Relaxed surfaces of AgSbTe (P-1)

Miller indices refer to the conventional cell with roughly a = 7.9 Å, b = 6.8 Å, c = 6.7 Å, alpha = 90.3°, beta = 89.6°, gamma = 88.4°. A slab's termination, or an adsorbate's site, needn't be the most stable one. Unless it was free, the lattice is the bulk crystal's, which may come from another functional.

A (100) slab (16 Ag, 16 Sb and 16 Te atoms), relaxed in r2SCAN+rVV10 with the first 16 atoms held:
48
Lattice="9.6121 0 0 -0.1658 9.5561 0 0 0 29.5919" pbc="T T F"
Te 6.072 3.93 13.432
Te 1.245 3.98 13.351
Te 1.183 8.708 13.432
Te 5.968 8.758 13.351
Ag 8.473 2.954 14.443
Ag 3.584 7.732 14.443
Ag 3.615 2.988 14.541
Ag 8.338 7.767 14.541
Ag 1.223 1.597 15.051
Ag 5.977 1.632 15.149
Ag 1.088 6.41 15.149
Ag 5.946 6.375 15.051
Te 3.592 0.605 16.24
Te 8.378 0.655 16.16
Te 3.489 5.433 16.16
Te 8.316 5.384 16.24
Ag 1.038 1.276 7.923
Ag 5.762 6.054 7.923
Te 3.684 1.384 7.974
Te 8.408 6.162 7.974
Te 8.029 1.004 8.187
Te 3.14 5.782 8.187
Ag 7.545 3.642 8.455
Ag 2.656 8.42 8.455
Sb 1.194 3.227 10.61
Sb 5.917 8.005 10.61
Sb 5.562 3.663 10.687
Sb 0.673 8.441 10.687
Sb 3.557 1.594 10.788
Sb 8.28 6.372 10.788
Sb 8.759 1.179 10.923
Sb 3.87 5.957 10.923
Sb 5.691 3.406 18.669
Sb 0.802 8.185 18.669
Sb 1.28 2.992 18.804
Sb 6.004 7.77 18.804
Sb 8.888 0.922 18.905
Sb 3.999 5.7 18.905
Sb 3.643 1.359 18.982
Sb 8.366 6.137 18.982
Ag 6.905 0.943 21.137
Ag 2.016 5.721 21.137
Te 6.421 3.582 21.404
Te 1.532 8.36 21.404
Te 1.153 3.202 21.618
Te 5.876 7.98 21.618
Ag 3.799 3.309 21.669
Ag 8.522 8.088 21.669

A (011) slab (12 Ag, 12 Sb and 12 Te atoms), relaxed in r2SCAN+rVV10 with the first 12 atoms held:
36
Lattice="7.8537 0 0 -0.14 9.6111 0 0 0 27.2561" pbc="T T F"
Te 2.449 3.514 11.977
Te 2.461 8.3 12.025
Sb 7.561 8.796 12.414
Sb 7.592 3.511 12.843
Ag 3.697 1.162 12.939
Ag 3.53 5.914 12.976
Ag 4.205 3.562 14.317
Ag 4.232 8.421 14.28
Sb 0.31 1.213 14.413
Sb 0.201 5.539 14.842
Te 5.301 6.035 15.232
Te 5.453 1.21 15.279
Te 2.325 3.601 7.198
Te 2.277 8.351 7.161
Sb 7.49 8.186 8.14
Sb 7.591 3.673 8.266
Ag 3.236 5.988 8.293
Ag 3.11 1.178 8.352
Ag 4.177 3.601 9.415
Ag 3.977 8.406 9.495
Sb 0.155 0.862 9.949
Sb 0.111 5.95 9.942
Te 5.225 1.217 10.413
Te 5.182 6.017 10.485
Te 2.677 3.507 16.843
Te 2.581 8.318 16.771
Sb 7.747 3.862 17.307
Sb 7.651 8.386 17.314
Ag 3.725 1.124 17.841
Ag 3.785 5.93 17.761
Ag 4.792 3.547 18.904
Sb 0.311 1.051 18.99
Ag 4.526 8.348 18.963
Sb 0.272 6.15 19.116
Te 5.577 1.123 20.058
Te 5.485 5.984 20.095

A (010) slab (8 Ag, 8 Sb and 8 Te atoms), relaxed in r2SCAN+rVV10 with the first 10 atoms held:
24
Lattice="6.7185 0 0 -0.0565 7.8535 0 0 0 27.2013" pbc="T T F"
Sb 0.261 0.155 11.589
Sb 3.055 7.566 11.553
Te 6.317 5.25 11.668
Te 3.706 2.427 12.164
Ag 1.3 3.491 13.168
Ag 5.323 4.174 14.033
Te 2.917 5.238 15.037
Te 0.306 2.415 15.533
Sb 3.568 0.099 15.648
Sb 6.362 7.51 15.612
Te 0.485 2.363 7.973
Ag 5.04 3.887 8.047
Te 2.819 5.419 8.112
Sb 3.62 0.241 8.794
Sb 6.397 7.633 8.809
Ag 1.41 3.543 10.274
Ag 3.914 4.656 10.497
Ag 2.709 3.009 16.704
Ag 5.213 4.122 16.927
Sb 0.226 0.032 18.392
Sb 3.003 7.424 18.408
Te 3.804 2.246 19.089
Ag 1.583 3.778 19.155
Te 6.138 5.302 19.228

A (120) slab (16 Ag, 16 Sb and 16 Te atoms), relaxed in r2SCAN+rVV10 with the first 24 atoms held:
48
Lattice="6.7185 0 0 -0.1519 16.9563 0 0 0 25.5443" pbc="T T F"
Te 3.706 3.019 10.441
Te 0.25 11.553 10.365
Sb 0.261 0.708 10.831
Ag 1.3 4.398 10.931
Sb 3.111 0.288 10.976
Ag 4.571 12.99 10.951
Ag 5.323 5.371 11.448
Sb 3.512 9.48 11.403
Ag 1.9 13.735 11.428
Sb 6.362 9.061 11.549
Te 2.917 6.75 11.938
Te 6.221 15.172 12.014
Te 0.306 4.366 13.53
Te 3.611 12.788 13.606
Sb 0.166 10.477 13.996
Ag 4.628 5.803 14.116
Sb 3.016 10.057 14.141
Ag 1.204 14.166 14.096
Sb 3.568 2.293 14.568
Ag 1.957 6.547 14.593
Ag 5.228 15.14 14.613
Sb 6.418 1.873 14.714
Te 2.822 16.518 15.103
Te 6.278 7.984 15.179
Te 0.216 1.67 6.698
Te 3.534 10.051 6.745
Ag 1.45 11.088 8.03
Ag 4.95 2.79 8.087
Sb 6.406 16.342 8.34
Sb 3.518 16.583 8.278
Ag 1.704 3.042 8.509
Ag 4.894 11.613 8.507
Sb 3.145 8.074 8.74
Sb 0.267 8.208 8.718
Te 6.434 5.427 8.844
Te 2.921 13.836 8.767
Te 0.094 14.11 16.7
Te 3.607 5.702 16.777
Sb 6.261 11.33 16.826
Sb 3.383 11.464 16.804
Ag 1.634 7.924 17.038
Ag 4.824 16.496 17.035
Sb 0.121 3.196 17.205
Sb 3.009 2.955 17.266
Ag 5.078 8.45 17.514
Ag 1.578 16.747 17.457
Te 6.464 0.911 18.846
Te 2.994 9.486 18.799
